Relaxed crystal structures

NaSr2CrF8 (P21/c), relaxed in r2SCAN+U:
{"group": "P2_1/c", "cell": {"a": 7.72, "b": 6.271, "c": 14.795, "beta": 112.21}, "sites": [["Na", "4e", 0.139, 0.1678, 0.4402], ["Sr", "4e", 0.0983, 0.2195, 0.1977], ["Sr", "4e", 0.4158, 0.6517, 0.356], ["Cr", "4e", 0.3059, 0.7195, 0.0975], ["F", "4e", 0.0806, 0.6951, 0.9844], ["F", "4e", 0.1449, 0.0583, 0.845], ["F", "4e", 0.1736, 0.6223, 0.1778], ["F", "4e", 0.1861, 0.558, 0.8271], ["F", "4e", 0.2529, 0.0133, 0.1098], ["F", "4e", 0.3548, 0.0709, 0.5828], ["F", "4e", 0.4534, 0.6873, 0.5282], ["F", "4e", 0.4719, 0.2376, 0.784]]}

Na3CrF5 (Cm), relaxed in r2SCAN+U:
{"group": "Cm", "cell": {"a": 10.131, "b": 4.717, "c": 6.915, "beta": 134.13}, "sites": [["Cr", "2a", 0, 0, 0], ["F", "2a", 0.4984, 0, 0.9707], ["F", "2a", 0.0674, 0, 0.7799], ["F", "2a", 0.2629, 0, 0.3584], ["F", "2a", 0.9099, 0, 0.1807], ["F", "2a", 0.7383, 0, 0.6435], ["Na", "2a", 0.1964, 0, 0.6096], ["Na", "2a", 0.5868, 0, 0.763], ["Na", "2a", 0.7858, 0, 0.3604]]}

Na3CrF5 (Cm), relaxed in r2SCANh:
{"group": "Cm", "cell": {"a": 10.097, "b": 4.706, "c": 6.887, "beta": 134.07}, "sites": [["Cr", "2a", 0, 0, 0], ["F", "2a", 0.4984, 0, 0.9712], ["F", "2a", 0.0671, 0, 0.7802], ["F", "2a", 0.2624, 0, 0.3576], ["F", "2a", 0.9104, 0, 0.181], ["F", "2a", 0.7388, 0, 0.6444], ["Na", "2a", 0.1967, 0, 0.6105], ["Na", "2a", 0.5861, 0, 0.7621], ["Na", "2a", 0.7856, 0, 0.3602]]}

Na3CrF4 (Pm-3m), relaxed in r2SCAN+U:
{"group": "Pm-3m", "cell": {"a": 4.678}, "sites": [["Cr", "1a", 0, 0, 0], ["Na", "3c", 0, 0.5, 0.5], ["F", "3d", 0.5, 0, 0], ["F", "1b", 0.5, 0.5, 0.5]]}

Sr2CrF6 (P4/mbm), relaxed in r2SCAN+U:
{"group": "P4/mbm", "cell": {"a": 8.59, "c": 4.152}, "sites": [["Cr", "2a", 0, 0, 0], ["Sr", "4h", 0.1567, 0.6567, 0.5], ["F", "4h", 0.3699, 0.8699, 0.5], ["F", "8i", 0.2096, 0.0727, 0]]}

Sr3CrF8 (Immm), relaxed in r2SCAN+U:
{"group": "Immm", "cell": {"a": 6.79, "b": 13.338, "c": 3.989}, "sites": [["Cr", "2a", 0, 0, 0], ["Sr", "2d", 0.5, 0, 0.5], ["Sr", "4h", 0, 0.2564, 0.5], ["F", "4e", 0.2896, 0, 0], ["F", "4g", 0, 0.1438, 0], ["F", "8n", 0.1903, 0.3367, 0]]}

Na4CrF6 (P4/mmm), relaxed in r2SCAN+U:
{"group": "P4/mmm", "cell": {"a": 6.498, "c": 4.351}, "sites": [["Cr", "1a", 0, 0, 0], ["F", "4j", 0.2078, 0.2078, 0], ["Na", "4k", 0.2551, 0.2551, 0.5], ["F", "2e", 0, 0.5, 0.5]]}

Na4CrF6 (P4/mmm), relaxed in r2SCANh:
{"group": "P4/mmm", "cell": {"a": 6.487, "c": 4.335}, "sites": [["Cr", "1a", 0, 0, 0], ["F", "4j", 0.2069, 0.2069, 0], ["Na", "4k", 0.2549, 0.2549, 0.5], ["F", "2e", 0, 0.5, 0.5]]}

Sr3CrF8 (Pmmm), relaxed in r2SCAN+U:
{"group": "Pmmm", "cell": {"a": 7.71, "b": 5.651, "c": 4.135}, "sites": [["Cr", "1a", 0, 0, 0], ["Sr", "1b", 0.5, 0, 0], ["Sr", "2l", 0.2363, 0.5, 0.5], ["F", "4y", 0.2211, 0.2359, 0], ["F", "2n", 0, 0.2333, 0.5], ["F", "2p", 0.5, 0.2481, 0.5]]}
